Relaxed surfaces of AsGeClS3 (P-3)

Miller indices refer to the conventional cell with roughly a = 6.0 Å, c = 9.2 Å. A slab's termination, or an adsorbate's site, needn't be the most stable one. Unless it was free, the lattice is the bulk crystal's, which may come from another functional.

A (0001) slab (4 As, 4 Cl, 4 Ge and 12 S atoms), relaxed in r2SCAN+rVV10:
24
Lattice="6.0459 0 0 -3.0229 5.2359 0 0 0 29.3289" pbc="T T F"
S 1.912 0.023 6.792
S 5.07 1.644 6.792
S 2.087 3.568 6.792
Ge 3.023 1.745 7.609
As 0 0 8.01
Cl 3.023 1.745 9.775
Cl 0 3.491 10.026
As 0 0 11.814
Ge 0 3.491 12.191
S 0.948 1.677 13.016
S -2.044 3.577 13.016
S 1.097 5.218 13.016
S 1.926 0.018 16.312
S 5.067 1.659 16.312
S 2.075 3.559 16.312
Ge 3.023 1.745 17.138
As 0 0 17.515
Cl 3.023 1.745 19.303
Cl 0 3.491 19.554
As 0 0 21.319
Ge 0 3.491 21.72
S 0.936 1.668 22.537
S -2.047 3.591 22.537
S 1.111 5.213 22.537

A (0001) slab (4 As, 4 Cl, 4 Ge and 12 S atoms), relaxed in r2SCAN+rVV10:
24
Lattice="6.0459 0 0 -3.0229 5.2359 0 0 0 32.3294" pbc="T T F"
Cl 0 3.491 6.762
As 0 0 8.525
Ge 0 3.491 8.923
S 0.948 1.672 9.735
S -2.049 3.579 9.735
S 1.101 5.221 9.735
S 1.925 0.019 13.067
S 5.067 1.658 13.067
S 2.077 3.56 13.067
Ge 3.023 1.745 13.892
As 0 0 14.271
Cl 3.023 1.745 16.057
Cl 0 3.491 16.272
As 0 0 18.059
Ge 0 3.491 18.438
S 0.946 1.676 19.262
S -2.044 3.578 19.262
S 1.098 5.217 19.262
S 1.922 0.015 22.595
S 5.072 1.657 22.595
S 2.075 3.564 22.595
Ge 3.023 1.745 23.407
As 0 0 23.804
Cl 3.023 1.745 25.567

A (0001) slab (6 As, 6 Cl, 6 Ge and 18 S atoms), relaxed in r2SCAN+rVV10 with the first 12 atoms held:
36
Lattice="6.0459 0 0 -3.0229 5.2359 0 0 0 38.6321" pbc="T T F"
S 1.916 0.027 16.253
S 5.064 1.646 16.253
S 2.088 3.563 16.253
Ge 3.023 1.745 17.072
As 0 0 17.448
Cl 3.023 1.745 19.228
Cl 0 3.491 19.405
As 0 0 21.184
Ge 0 3.491 21.56
S 0.935 1.673 22.379
S -2.041 3.59 22.379
S 1.106 5.209 22.379
S 1.913 0.023 6.733
S 5.07 1.645 6.733
S 2.087 3.568 6.733
Ge 3.023 1.745 7.551
As 0 0 7.951
Cl 3.023 1.745 9.716
Cl 0 3.491 9.964
As 0 0 11.753
Ge 0 3.491 12.13
S 0.947 1.677 12.956
S -2.044 3.578 12.956
S 1.098 5.218 12.956
S 1.925 0.018 25.677
S 5.067 1.658 25.677
S 2.076 3.559 25.677
Ge 3.023 1.745 26.502
As 0 0 26.88
Cl 3.023 1.745 28.668
Cl 0 3.491 28.916
As 0 0 30.681
Ge 0 3.491 31.082
S 0.936 1.668 31.899
S -2.047 3.591 31.899
S 1.11 5.213 31.899
